Relaxed point defects in CsGeAlO4 (P21)

Each is one defect in a periodic cell, named by the atoms that it adds and removes. Nearby atoms may have rearranged, and its site needn't be the most stable one. Unless it was free, the lattice is the bulk crystal's, which may come from another functional.

One O vacancy (Al12Cs12Ge12O47), relaxed in r2SCAN:
83
Lattice="-0.1394 -5.5172 9.3347 -9.2598 0 -9.2427 0.2787 -5.5172 -18.6695" pbc="T T T"
O -8.721 -5.665 -25.625
Cs -7.208 -6.936 -23.148
O -4.678 -5.552 -20.981
O -8.702 -5.737 -20.66
Al -8.269 -4.075 -20.23
Cs -6.287 -6.831 -18.748
O -7.849 -9.599 -18.488
O -7.979 -3.968 -18.507
Al -0.661 -6.848 -16.95
Ge -8.049 -9.679 -16.751
Ge -8.38 -4.022 -16.832
O -4.68 -8.271 -16.384
O -4.923 -5.529 -16.374
O -2.241 -6.604 -16.296
O -8.765 -5.624 -16.305
O -9.122 -8.384 -16.224
O -6.962 -3.478 -15.924
Ge -5.68 -9.597 -15.78
Al -3.867 -6.822 -15.759
Ge -5.288 -3.993 -15.652
Cs -1.671 -4.098 -14.122
O -5.616 -9.572 -14.036
O -3.824 -6.835 -14.021
O -5.084 -4.09 -13.95
Cs -7.309 -6.745 -13.812
Al -5.411 -9.534 -12.298
Ge -3.739 -6.815 -12.305
Al -5.274 -4.026 -12.228
O -2.069 -6.416 -11.865
O -6.904 -3.698 -11.793
O -4.182 -8.387 -11.716
O -6.942 -9.126 -11.645
O -4.735 -5.584 -11.578
O -4.163 -2.806 -11.562
O -0.196 -8.518 -11.437
O -8.83 -5.748 -11.372
Al -8.367 -4.088 -10.975
Ge -0.64 -6.912 -10.943
Cs -6.317 -1.445 -9.389
Cs -2.768 -9.696 -9.284
Cs -6.372 -6.906 -9.335
O -8.06 -3.959 -9.254
O -1.001 -6.862 -9.249
Cs -2.722 -4.194 -9.247
Ge -8.458 -4.09 -7.579
Al -0.647 -6.893 -7.521
O -0.384 -2.903 -7.166
O -4.414 -8.309 -7.065
O -8.879 -5.719 -7.142
O -4.82 -5.514 -7.045
O -4.345 -2.76 -7.032
O -2.138 -6.628 -6.702
O -7.018 -3.627 -6.664
Al -3.809 -6.806 -6.359
Al -3.873 -1.178 -6.393
Ge -5.326 -4.012 -6.325
O -4.127 -6.838 -4.653
Cs -1.864 -4.034 -4.733
O -3.969 -1.236 -4.664
O -5.237 -4.037 -4.606
Cs -7.422 -6.731 -4.522
Ge -3.881 -6.796 -2.954
Ge -3.871 -1.234 -2.953
Al -5.383 -4.004 -2.872
O -2.184 -6.37 -2.721
O -2.21 -0.759 -2.558
O -6.997 -3.674 -2.382
O -4.26 -2.776 -2.252
O -4.834 -5.544 -2.207
O -0.397 -2.966 -2.211
O -0.456 -8.506 -2.132
O -8.917 -5.748 -2.052
Ge -0.835 -6.864 -1.696
Ge -0.776 -1.346 -1.693
Al -8.438 -4.122 -1.547
O -1.319 -6.731 -0.042
O -1.147 -1.261 -0.014
Cs -2.989 -4.065 0.198
Al -0.971 -6.782 1.681
O -0.402 -2.952 2.193
O -5.192 -5.548 2.3
O -2.409 -6.279 2.475
Cs -2.045 -3.997 4.605
